Relaxed structures: amorphous SiO2/HfO2 with an oxide layer of 50% Eu and 50% Ta

Each slab has the added oxide between SiO2 below and HfO2 above. Learned potentials melted, quenched and relaxed it. DFT then relaxed only its middle, for up to 12 steps.

A slab (Eu4Hf24O112Si24Ta4), relaxed in r2SCAN:
168
Lattice="10.5 0 0 0 10.5 0 0 0 29" pbc="T T F"
O 7.008 1.477 5.014
O 7.602 4.289 5.047
O 7.91 9.407 5.1
O 3.692 1.853 5.215
O 3.615 4.779 5.315
O 8.846 6.849 5.273
O 2.352 7.379 5.39
O 5.194 10.15 5.418
O 0.074 8.82 5.623
O 2.514 9.981 5.716
Si 6.789 10.482 5.659
Si 7.038 2.917 5.784
Si 9.007 8.393 5.825
Si 7.943 5.652 5.92
Si 3.836 0.393 5.968
Si 3.943 3.288 5.969
Si 2.973 6.073 6.137
Si 1.629 8.667 6.111
O 6.534 6.389 6.232
O 5.534 3.272 6.325
O 1.665 5.462 6.888
O 8.116 2.613 6.95
O 4.109 6.675 7.143
O 2.869 3.189 7.199
O 8.678 5.124 7.284
O 6.96 10.434 7.279
O 8.649 8.45 7.424
O 0.127 3.354 7.502
O 3.984 0.674 7.574
Si 5.672 6.67 7.563
Si 1.584 4.051 7.667
O 1.655 8.47 7.737
Si 9.042 3.619 7.798
Si 7.398 9.168 8.2
O 6.181 8.06 8.259
O 5.913 5.393 8.531
Si 4.347 0.619 9.1
O 1.765 4.285 9.283
Si 1.251 8.339 9.318
O 8.961 3.432 9.381
O 5.594 1.61 9.509
O 1.547 6.799 9.609
O 7.65 9.758 9.63
O 4.585 9.671 9.758
O 10.323 8.794 9.933
Si 5.732 4.87 10.04
O 3.277 1.508 10.065
O 4.408 3.929 10.078
O 2.229 9.232 10.257
Si 1.652 5.434 10.421
Si 4.594 2.422 10.538
O 6.838 3.89 10.651
Si 8.235 3.092 10.774
O 8.041 1.519 10.955
Si 3.63 9.251 11.016
O 5.491 6.074 11.06
Si 7.649 10.462 11.071
O 0.344 5.203 11.32
O 2.897 5.513 11.466
Si 10.258 9.364 11.521
O 0.417 0.334 11.561
O 3.95 7.909 11.767
O 6.214 10.361 11.777
O 8.681 9.588 11.926
Si 4.185 6.346 11.984
O 4.806 2.131 12.125
O 8.979 3.642 12.079
O 3.693 10.362 12.242
Eu 1.859 1.437 12.536
Si 10.311 4.393 12.616
O 0.293 8.303 12.591
Si 5.14 0.589 12.722
O 0.884 3.319 13.18
O 4.504 6.021 13.518
O 10.041 5.317 13.915
O 5.472 0.515 14.228
Eu 9.826 7.539 14.396
O 1.369 0.812 14.562
O 2.452 7.164 15.016
O 2.962 4.165 15.116
O 7.787 7.628 15.068
O 8.97 0.019 15.262
Ta 3.806 5.763 15.295
Eu 0.78 4.035 15.548
Ta 0.142 0.411 15.87
O 0.56 8.886 16.018
Eu 6.666 0.383 16.07
O 5.402 5.907 16.346
O 10.216 2.246 16.374
O 0.214 6.092 16.442
O 5.479 2.087 16.568
Hf 6.841 7.425 16.699
O 5.435 9.012 16.708
Ta 1.652 7.42 16.763
O 2.976 5.998 17.169
O 0.605 0.334 17.888
O 7.989 8.681 17.921
O 7.936 6.293 18.011
O 0.71 3.994 18.104
O 2.745 8.29 18.115
O 3.526 0.41 18.327
O 5.975 0.355 18.345
O 8.645 0.664 18.301
O 5.962 4.008 18.334
Hf 4.867 2.234 18.368
O 3.462 3.783 18.357
O 8.737 3.858 18.372
O 0.276 7.57 18.412
Hf 9.96 2.265 18.52
Hf 9.878 5.585 18.517
Hf 4.697 5.493 18.559
O 5.46 7.413 18.563
Ta 4.777 9.328 18.599
Hf 9.766 9.371 18.639
Hf 2.179 0.497 19.822
O 0.97 2.151 19.845
Hf 2.082 3.952 19.767
Hf 7.32 3.982 19.83
Hf 7.234 7.367 19.802
Hf 7.334 0.506 19.878
O 0.932 5.725 19.921
Hf 1.886 7.595 19.927
O 6.244 2.207 19.979
O 3.414 5.798 20.147
O 6.138 9.21 20.061
O 0.883 9.375 20.067
O 6.162 5.675 20.152
O 3.438 2.158 20.31
O 8.769 2.196 20.305
O 8.765 5.792 20.285
O 3.49 9.179 20.274
O 8.71 9.219 20.311
O 2.329 0.479 21.931
O 7.579 0.462 21.93
O 2.33 3.973 21.924
O 7.579 3.963 21.925
O 2.329 7.481 21.928
O 7.579 7.466 21.929
O 4.859 0.47 22.124
O 10.109 0.472 22.127
O 4.858 3.97 22.12
O 10.109 3.97 22.126
O 4.858 7.473 22.122
O 10.107 7.475 22.128
Hf 3.743 2.221 22.41
Hf 8.995 2.22 22.412
Hf 3.747 5.722 22.406
Hf 8.996 5.719 22.411
Hf 3.742 9.223 22.413
Hf 8.992 9.222 22.415
Hf 1.079 0.475 23.518
Hf 6.328 0.465 23.515
Hf 1.084 3.973 23.513
Hf 6.331 3.965 23.51
Hf 1.081 7.476 23.515
Hf 6.33 7.466 23.513
O 2.377 2.228 23.886
O 5.182 2.219 23.937
O 7.624 2.214 23.883
O 10.434 2.225 23.942
O 2.38 5.725 23.879
O 5.186 5.719 23.934
O 7.628 5.71 23.884
O 10.439 5.724 23.937
O 2.375 9.227 23.888
O 5.181 9.218 23.941
O 7.623 9.211 23.889
O 10.432 9.227 23.944

A slab (Eu4Hf24O112Si24Ta4), relaxed in r2SCAN:
168
Lattice="10.5 0 0 0 10.5 0 0 0 30" pbc="T T F"
O 9.705 2.914 5.542
O 0.666 5.363 5.46
O 2.442 7.147 5.83
O 4.953 0.424 5.901
O 10.183 0.298 5.969
O 7.594 1.298 5.98
O 0.193 8.203 6.066
O 2.316 9.972 6.067
Si 9.18 1.547 6.319
Si 10.303 4.247 6.276
O 4.221 5.457 6.308
Si 0.956 6.766 6.283
O 5.508 2.968 6.436
O 4.506 8.368 6.529
Si 0.749 9.684 6.532
Si 6.073 1.426 6.583
O 6.653 5.391 6.573
Si 3.874 9.891 6.603
O 9.153 5.271 6.734
Si 3.725 6.947 6.766
Si 5.353 4.503 6.953
O 0.578 3.699 7.597
Si 7.882 5.614 7.579
O 9.308 1.839 7.917
O 0.909 6.389 7.883
O 6.154 0.969 8.148
O 7.91 7.113 8.229
O 0.769 9.697 8.165
O 3.804 10.355 8.168
O 3.369 6.848 8.362
O 5.13 4.514 8.574
Si 10.492 2.656 8.692
O 7.689 4.542 8.8
Si 4.909 0.551 9.117
O 1.204 1.643 9.07
Si 2.011 6.292 9.068
Si 0.965 0.088 9.482
Si 6.322 4.709 9.648
O 2.312 4.812 9.69
O 4.416 1.962 9.802
Si 7.627 7.12 9.931
O 9.912 3.309 10.016
O 6.254 6.249 10.154
O 10.098 0.07 10.358
O 1.449 7.093 10.361
O 5.16 10.13 10.411
O 2.111 10.004 10.464
O 7.46 8.565 10.623
O 6.373 3.571 10.769
O 8.686 6.342 10.91
Si 5.05 2.713 11.105
Si 2.526 4.289 11.201
O 1.556 3.051 11.536
Si 10.433 3.199 11.547
O 4.001 3.833 11.589
Si 9.908 0.361 11.944
Si 4.993 0.061 11.987
Si 1.493 6.956 11.992
Si 2.154 9.767 12.079
O 5.458 1.601 12.187
O 10.122 4.607 12.161
Si 7.449 9.034 12.194
O 9.768 1.935 12.259
O 2.257 5.512 12.299
O 8.524 10.211 12.347
Si 9.296 5.971 12.378
O 2.342 8.215 12.504
O 0.01 7.047 12.632
O 3.497 10.493 12.581
O 5.992 9.549 12.704
O 0.752 10.309 12.702
O 7.761 7.918 13.299
O 8.447 5.524 13.685
O 0.904 3.292 14.49
Hf 2.383 4.451 14.592
O 4.115 3.301 14.669
O 7.659 10.203 14.926
O 1.774 6.22 15.059
O 5.559 7.397 15.179
Ta 7.278 8.391 15.186
O 8.713 2.749 15.395
Ta 8.504 4.629 15.391
O 8.783 7.668 15.896
O 6.903 4.899 16.149
Hf 7.835 1.17 16.215
O 5.91 1.764 16.229
O 2.83 8.468 16.35
O 2.812 1.21 16.405
Ta 4.159 2.485 16.363
Eu 0.593 7.402 16.394
Eu 0.724 2.261 16.457
O 2.565 3.887 16.516
O 9.831 5.111 16.581
O 9.708 0.48 16.742
Ta 4.522 7.919 16.712
O 6.14 9.164 16.809
O 4.45 6.335 17.775
O 4.503 3.381 18.196
O 7.701 0.961 18.257
O 0.843 6.287 18.336
Eu 6.334 4.941 18.4
O 0.855 8.915 18.365
O 4.467 0.792 18.518
O 1.044 0.929 18.522
O 0.737 3.529 18.455
O 8.183 3.581 18.451
Eu 2.658 4.892 18.541
O 8.154 6.255 18.47
O 4.388 8.832 18.544
O 8.028 9.026 18.678
Hf 9.706 10.261 18.688
Hf 9.7 4.99 18.828
Hf 6.193 10.133 18.834
Hf 2.693 10.291 18.822
Hf 4.506 2.271 20.022
Hf 7.905 2.349 20.005
O 6.136 6.5 20.042
Hf 8.017 7.535 20.016
Hf 0.944 7.607 20.003
O 9.618 1.201 20.091
Hf 0.947 2.315 20.067
O 2.758 6.526 20.114
Hf 4.462 7.532 20.116
O 6.234 1.135 20.266
O 2.738 1.171 20.281
O 9.784 6.426 20.334
O 2.722 3.646 20.424
O 6.18 3.654 20.402
O 2.641 9.037 20.436
O 9.72 3.714 20.518
O 6.144 8.973 20.487
O 9.809 8.972 20.464
O 0.955 2.561 22.134
O 4.458 2.558 22.129
O 7.956 2.562 22.129
O 0.963 7.811 22.116
O 4.458 7.81 22.127
O 7.957 7.812 22.12
O 0.963 5.086 22.318
O 4.46 5.086 22.319
O 7.96 5.09 22.317
O 0.961 10.341 22.313
O 4.462 10.337 22.326
O 7.959 10.34 22.32
Hf 2.711 3.971 22.613
Hf 6.21 3.972 22.608
Hf 9.709 3.974 22.613
Hf 2.71 9.223 22.605
Hf 6.211 9.224 22.61
Hf 9.71 9.227 22.599
Hf 0.959 1.306 23.714
Hf 4.461 1.309 23.715
Hf 7.96 1.311 23.713
Hf 0.963 6.563 23.702
Hf 4.462 6.557 23.709
Hf 7.961 6.562 23.705
O 2.706 0.16 24.133
O 6.213 0.161 24.141
O 9.712 0.163 24.13
O 2.71 2.603 24.089
O 6.208 2.603 24.084
O 9.703 2.607 24.091
O 2.713 5.412 24.134
O 6.211 5.411 24.133
O 9.712 5.417 24.132
O 2.705 7.855 24.08
O 6.213 7.852 24.082
O 9.711 7.857 24.07

A slab (Eu4Hf24O112Si24Ta4), relaxed in r2SCAN:
168
Lattice="10.5 0 0 0 10.5 0 0 0 30" pbc="T T F"
O 9.567 7.525 5.3
O 6.724 8.22 5.279
O 1.742 6.793 5.756
O 4.538 7.1 5.8
Si 8.147 7.855 6.068
Si 5.357 8.448 6.217
Si 0.199 6.823 6.279
O 7.968 3.675 6.449
O 10.166 5.298 6.528
Si 3.17 6.574 6.528
O 4.016 9.436 6.559
O 6.979 1.038 6.741
O 5.403 3.307 6.729
O 3.407 5.007 6.78
O 7.877 6.436 6.913
O 8.493 9.266 6.85
Si 6.842 2.643 7.077
Si 8.683 5.002 7.134
O 6.141 8.973 7.574
Si 7.304 10.127 7.562
Si 4.506 4.257 7.696
O 0.11 7.643 7.681
O 3.148 7.397 7.933
Si 3.329 9.028 8.008
O 1.824 9.548 8.257
O 5.345 5.358 8.609
O 6.963 2.756 8.687
O 3.683 3.305 8.707
O 8.854 4.557 8.708
Si 0.592 8.653 8.844
O 7.638 0.006 9.089
O 9.391 1.949 9.334
O 4.172 9.455 9.324
O 10.077 9.801 9.328
Si 8.328 3.192 9.456
Si 9.037 0.407 9.81
O 0.935 7.644 10.06
Si 3.205 3.797 10.18
Si 5.459 5.84 10.185
O 1.75 4.59 10.282
O 7.027 5.723 10.61
O 5.093 7.384 10.566
O 4.346 4.786 10.827
Si 4.32 8.81 10.822
O 2.916 2.405 10.946
O 8.021 3.446 11.026
O 9.051 0.221 11.418
O 9.808 5.12 11.487
Si 0.898 4.892 11.636
Si 8.127 4.984 11.593
Si 1.439 7.825 11.583
O 2.932 8.383 11.555
O 4.861 10.009 11.775
O 0.85 1.08 12.211
Si 2.125 2.056 12.305
O 1.443 6.317 12.306
O 0.463 8.914 12.253
Si 10.268 10.371 12.449
O 1.45 3.636 12.7
O 7.715 5.444 13.054
Si 4.65 0.379 13.172
O 3.247 1.32 13.207
O 5.881 1.45 13.278
O 4.654 5.215 13.769
O 9.684 10.306 13.921
O 4.668 9.877 14.405
Ta 6.322 5.562 14.52
O 6.769 3.64 14.591
Eu 2.593 5.05 14.566
O 5.914 7.48 14.629
Si 6.506 2.058 14.659
O 8.157 1.693 14.801
Si 8.697 0.173 15.14
O 7.399 9.747 15.265
O 0.431 5.247 15.667
Eu 9.075 3.819 15.761
O 7.977 5.817 15.803
Ta 5.74 8.907 15.789
O 5.731 1.543 15.942
O 2.984 3.786 16.3
O 2.735 6.424 16.255
O 5.538 5.407 16.35
O 9.538 0.258 16.481
O 1.886 0.084 16.816
O 4.094 8.964 16.835
O 0.167 7.951 17.062
Ta 0.96 6.274 17.175
O 7.614 3.78 17.304
O 6.512 7.913 17.272
O 10.422 2.958 17.517
Hf 3.969 5.149 17.538
Hf 7.2 5.746 17.68
Si 3.029 9.791 17.694
Eu 2.226 2.244 17.771
Hf 0.089 9.836 17.828
Eu 6.407 2.022 18.007
O 6.274 10.389 18.538
O 3.725 0.474 18.59
O 4.384 3.396 18.552
O 10.497 5.338 18.551
O 2.385 5.809 18.61
O 2.031 8.861 18.666
O 8.316 7.047 18.755
O 5.362 5.875 18.924
O 0.906 0.723 19.13
O 8.497 1.899 19.102
O 8.96 9.643 19.106
Hf 7.043 8.672 19.177
Ta 9.793 3.38 19.309
O 8.277 4.616 19.527
O 1.379 3.337 19.731
O 5.07 8.575 19.954
Hf 4.9 0.14 20.331
O 5.994 1.866 20.265
Hf 1.557 5.466 20.459
O 0.207 7.172 20.522
Hf 8.725 0.558 20.591
Hf 4.819 3.405 20.571
Hf 8.8 6.241 20.565
Hf 1.626 8.601 20.634
O 3.435 1.936 20.846
Hf 5.078 6.689 20.779
O 2.927 7.152 20.846
Hf 1.472 1.481 20.871
O 7.031 7.282 20.865
O 10.031 2.163 20.97
O 10.229 4.736 21.131
O 6.947 10.045 21.069
O 3.338 4.707 21.162
O 6.239 4.704 21.193
O 3.016 9.974 21.176
O 10.48 9.998 21.214
O 1.48 0.715 22.782
O 4.991 0.716 22.779
O 8.485 0.722 22.78
O 1.488 5.964 22.775
O 4.983 5.966 22.777
O 8.484 5.969 22.774
O 1.486 3.435 22.971
O 4.984 3.437 22.967
O 8.484 3.442 22.975
O 1.483 8.687 22.972
O 4.984 8.688 22.976
O 8.483 8.692 22.971
Hf 3.235 4.553 23.258
Hf 6.733 4.555 23.257
Hf 10.236 4.553 23.257
Hf 3.233 9.801 23.262
Hf 6.734 9.807 23.264
Hf 10.233 9.807 23.264
Hf 1.484 1.968 24.365
Hf 4.985 1.969 24.362
Hf 8.484 1.969 24.366
Hf 1.483 7.215 24.36
Hf 4.983 7.216 24.363
Hf 8.483 7.219 24.359
O 3.236 0.672 24.732
O 6.738 0.674 24.74
O 10.231 0.673 24.74
O 3.234 5.92 24.733
O 6.733 5.923 24.732
O 10.236 5.923 24.729
O 3.235 3.114 24.788
O 6.732 3.117 24.786
O 10.235 3.116 24.789
O 3.231 8.363 24.791
O 6.734 8.365 24.789
O 10.232 8.364 24.788

A slab (Eu4Hf24O112Si24Ta4), relaxed in r2SCAN:
168
Lattice="10.5 0 0 0 10.5 0 0 0 29" pbc="T T F"
O 8.241 4.316 5.048
O 5.349 4.508 5.18
O 0.232 5.026 5.167
O 10.277 2.437 5.569
O 2.716 5.594 5.581
O 0.695 7.567 5.637
Si 9.689 3.949 5.753
O 0.072 10.287 5.816
Si 6.854 4.629 5.862
O 8.18 1.117 6.009
Si 1.188 6.043 5.984
O 2.595 9.152 5.996
Si 3.985 4.705 6.106
O 5.634 1.477 6.229
O 3.477 3.138 6.344
Si 0.996 9.025 6.304
Si 9.772 1.103 6.367
O 6.851 6.189 6.372
O 5.046 8.304 6.809
Si 7.044 1.832 6.924
Si 4.295 1.884 7.041
O 6.988 3.467 7.014
Si 3.743 9.258 7.145
Si 5.669 6.847 7.311
O 3.729 0.395 7.359
O 9.613 4.097 7.38
O 4.532 5.652 7.356
O 0.929 5.877 7.595
O 0.747 9.041 7.914
O 9.845 1.242 8.019
O 7.288 1.22 8.42
O 4.702 2.615 8.426
Si 10.188 5.199 8.419
O 8.384 9.088 8.391
O 3.22 8.6 8.538
O 8.946 6.193 8.703
O 6.398 7.083 8.736
Si 8.575 0.217 8.767
Si 7.98 7.549 9.055
Si 1.71 8.629 9.211
O 0.203 4.632 9.816
O 1.253 7.272 9.883
Si 5.282 2.466 9.967
O 8.419 0.307 10.382
O 6.854 2.59 10.491
O 1.688 9.729 10.461
O 4.762 1.063 10.648
O 9.609 2.393 10.631
O 7.948 7.881 10.613
O 4.453 3.653 10.704
Si 0.191 3.5 10.961
Si 8.167 1.764 11.082
O 1.776 3.302 11.215
Si 3.272 3.615 11.833
Eu 0.81 6.429 11.824
Si 1.933 9.637 12.079
Si 4.306 0.888 12.193
O 10.063 4.25 12.242
Si 8.137 7.82 12.224
O 3.541 9.964 12.373
O 9.315 6.795 12.492
O 3.439 5.009 12.59
O 8.049 1.689 12.706
O 3.521 2.222 12.694
O 1.186 0.423 12.767
O 1.663 8.227 12.792
O 8.583 9.3 12.805
O 6.685 7.482 12.921
O 5.521 0.624 13.232
Eu 5.544 5.537 13.42
O 6.074 3.344 13.541
Si 10.448 4.186 13.832
O 1.114 5.276 13.881
O 0.441 2.66 14.1
Si 0.786 1.086 14.191
Ta 6.794 1.844 14.194
Eu 5.367 9.005 14.279
Si 8.778 9.687 14.367
O 4.505 7.011 14.572
O 9.978 0.243 14.668
O 9.158 4.539 14.702
O 7.341 10.28 14.886
Eu 2.465 6.473 15.15
O 9.129 8.259 15.11
O 2.039 1.069 15.278
O 3.704 4.369 15.574
O 6.388 5.224 15.615
O 3.7 9.436 15.639
O 7.725 2.482 15.784
O 5.267 1.783 15.851
O 1.248 8.335 16.069
Hf 3.397 2.475 16.223
Hf 8.068 4.493 16.305
O 0.569 5.833 16.372
Ta 10.038 7.562 16.605
Ta 2.263 9.868 16.756
Hf 4.924 5.131 17.058
O 0.613 0.187 17.32
Hf 6.673 1.729 17.528
O 8.892 6.034 17.479
O 3.257 6.347 17.466
O 3.329 0.89 17.626
O 1.471 3.221 17.588
O 5.804 6.906 17.703
O 8.451 0.799 17.802
O 6.729 3.877 17.833
O 9.02 8.508 17.797
O 4.131 3.426 17.896
O 9.366 3.514 17.946
Hf 0.405 4.976 18.155
Hf 0.078 1.743 18.32
O 5.91 0.059 18.5
O 2.675 9.033 18.458
O 0.607 7.067 18.643
Hf 2.676 6.972 19.244
Hf 4.078 10.496 19.288
Hf 9.012 7.234 19.447
O 7.047 2.018 19.547
Hf 2.835 3.178 19.493
O 1.944 5.047 19.508
Ta 5.922 7.071 19.511
Hf 8.044 3.749 19.577
Hf 8.029 10.445 19.551
O 1.555 1.763 19.675
O 7.228 8.473 19.666
O 7.245 5.708 19.763
O 9.703 5.224 19.941
O 4.462 5.753 19.862
O 9.47 1.744 20.005
O 4.3 1.83 20.045
O 4.537 8.539 19.979
O 9.637 9.041 20.084
O 3.178 0.083 21.609
O 8.428 0.085 21.611
O 3.18 3.589 21.61
O 8.43 3.583 21.61
O 3.179 7.084 21.61
O 8.429 7.087 21.61
O 0.456 0.083 21.806
O 5.709 0.085 21.807
O 0.46 3.584 21.806
O 5.708 3.584 21.808
O 0.458 7.08 21.807
O 5.708 7.086 21.805
Hf 4.596 1.834 22.091
Hf 9.845 1.834 22.093
Hf 4.594 5.335 22.093
Hf 9.844 5.332 22.093
Hf 4.594 8.836 22.092
Hf 9.843 8.831 22.092
Hf 1.931 0.082 23.194
Hf 7.182 0.084 23.197
Hf 1.932 3.584 23.196
Hf 7.182 3.584 23.197
Hf 1.931 7.081 23.196
Hf 7.18 7.085 23.195
O 0.787 1.834 23.619
O 3.228 1.836 23.561
O 6.036 1.834 23.622
O 8.479 1.837 23.568
O 0.785 5.332 23.623
O 3.228 5.337 23.568
O 6.035 5.336 23.62
O 8.476 5.335 23.565
O 0.787 8.832 23.617
O 3.229 8.834 23.567
O 6.037 8.837 23.619
O 8.479 8.835 23.568

A slab (Eu4Hf24O112Si24Ta4), relaxed in r2SCAN:
168
Lattice="10.5 0 0 0 10.5 0 0 0 30" pbc="T T F"
O 6.974 1.133 5.428
O 4.211 0.313 5.609
O 9.504 0.503 5.618
O 8.792 3.213 5.618
O 1.548 0.157 5.653
Si 8.408 1.641 6.017
O 10.424 8.464 6.146
Si 5.689 0.572 6.279
Si 2.854 0.858 6.325
O 9.564 5.928 6.266
Si 0.152 10.073 6.312
O 3.076 2.492 6.4
O 7.142 5.053 6.545
Si 8.686 4.574 6.563
O 6.045 9.573 6.773
Si 9.586 7.378 7.043
O 8.088 7.968 7.143
O 4.683 4.481 7.162
O 5.433 1.809 7.316
Si 4.251 2.934 7.461
Si 5.97 5.375 7.609
O 8.391 1.663 7.652
O 5.741 6.997 7.688
Si 6.633 8.383 7.686
O 2.651 0.529 7.935
O 0.215 10.229 7.947
O 0.504 2.255 7.99
O 9.149 4.119 8.057
Si 9.465 2.589 8.454
Si 1.196 0.878 8.569
O 10.138 7.206 8.577
O 3.826 2.789 9.001
O 6.43 4.784 9.045
O 6.766 9.087 9.128
Si 10.013 6.451 10.019
O 9.745 2.508 10.059
O 1.157 0.741 10.19
O 3.483 4.981 10.18
O 0.804 5.506 10.206
O 8.64 5.614 10.237
Si 3.456 3.384 10.417
Si 7.274 4.752 10.408
O 2.52 7.482 10.479
O 7.282 3.133 10.602
Si 6.627 9.656 10.679
Si 2.299 5.935 10.758
Si 0.587 2.137 10.934
O 1.946 3.022 10.892
O 6.469 0.766 10.986
O 10.07 7.594 11.217
O 4.597 2.707 11.347
Si 6.19 2.302 11.488
O 5.372 9.012 11.493
O 7.934 9.125 11.459
O 6.519 5.304 11.731
Eu 1.865 8.892 11.979
Si 9.218 8.583 12.23
O 2.352 5.535 12.345
O 0.067 2.007 12.421
O 10.29 9.784 12.445
O 6.412 2.946 12.995
Si 5.013 9.072 13.088
O 2.113 0.233 13.208
Si 6.287 4.588 13.193
O 3.744 8.063 13.233
O 4.728 0.055 13.629
O 9.037 7.97 13.71
O 4.88 5.135 13.768
Ta 0.141 0.736 13.874
Hf 3.214 6.175 13.907
O 1.377 7.413 13.851
O 6.181 8.372 14.035
O 7.488 5.076 14.144
Hf 3.237 0.928 14.712
O 9.072 1.242 14.663
O 1.247 1.74 15.037
Ta 0.013 7.66 15.039
O 0.252 9.595 15.276
O 2.403 5.161 15.425
O 9.606 6.016 15.421
Si 8.11 5.381 15.595
Ta 6.235 8.28 15.897
O 2.934 10.03 15.96
O 3.685 2.498 16.061
O 6.034 10.231 16.173
O 7.257 6.633 16.302
Eu 9.681 2.493 16.411
O 4.594 7.602 16.387
O 8.196 4.128 16.545
Ta 2.889 4.021 16.833
O 0.882 7.634 16.791
O 7.862 8.971 17.072
Hf 1.443 9.627 17.115
O 1.118 3.312 17.322
O 4.508 4.997 17.288
Si 7.157 10.423 17.357
O 0.249 0.661 17.604
O 8.014 1.268 17.587
Hf 4.235 6.7 18.285
O 2.435 5.627 18.524
O 2.636 0.391 18.58
Eu 8.168 7.091 18.567
O 2.625 8.288 18.62
O 9.928 5.712 18.695
O 6.232 10.361 18.7
O 2.969 3.068 18.813
O 5.952 7.663 18.788
O 10.014 8.478 18.793
Eu 4.637 1.556 18.905
Hf 1.192 1.867 18.914
O 9.537 2.809 18.895
O 6.604 2.746 18.998
Hf 0.954 6.949 19.082
Si 8.107 2.009 19.281
O 8.442 0.572 19.997
O 4.623 5.426 19.961
O 7.843 5.404 20.154
Hf 2.785 4.42 20.316
Hf 9.748 4.417 20.256
Hf 5.977 9.115 20.281
Hf 2.707 9.577 20.291
O 0.926 0.289 20.371
Hf 6.237 4.234 20.369
Hf 9.765 9.658 20.368
O 4.465 0.072 20.495
O 1.032 3.038 20.648
O 1.027 5.539 20.614
O 7.945 8.392 20.657
O 4.517 3.004 20.812
O 8.072 2.95 20.819
O 4.308 8.106 20.783
O 1.046 8.214 20.785
O 2.724 4.132 22.407
O 6.235 4.13 22.41
O 9.731 4.131 22.41
O 2.727 9.379 22.402
O 6.235 9.379 22.404
O 9.73 9.38 22.403
O 2.726 1.603 22.602
O 6.232 1.602 22.599
O 9.728 1.603 22.604
O 6.228 6.85 22.598
O 2.73 6.851 22.602
O 9.727 6.851 22.602
Hf 0.977 2.718 22.893
Hf 4.479 2.716 22.886
Hf 7.98 2.72 22.891
Hf 0.977 7.965 22.884
Hf 4.479 7.966 22.887
Hf 7.979 7.968 22.885
Hf 2.727 0.127 23.988
Hf 6.23 0.131 23.989
Hf 9.728 0.128 23.99
Hf 2.727 5.38 23.994
Hf 6.228 5.382 23.993
Hf 9.727 5.381 23.995
O 0.977 1.274 24.419
O 4.479 1.275 24.411
O 7.978 1.277 24.418
O 0.98 4.084 24.369
O 4.475 4.085 24.357
O 7.983 4.085 24.368
O 0.977 6.527 24.416
O 4.48 6.528 24.419
O 7.974 6.529 24.416
O 0.981 9.331 24.359
O 4.479 9.334 24.357
O 7.981 9.334 24.36
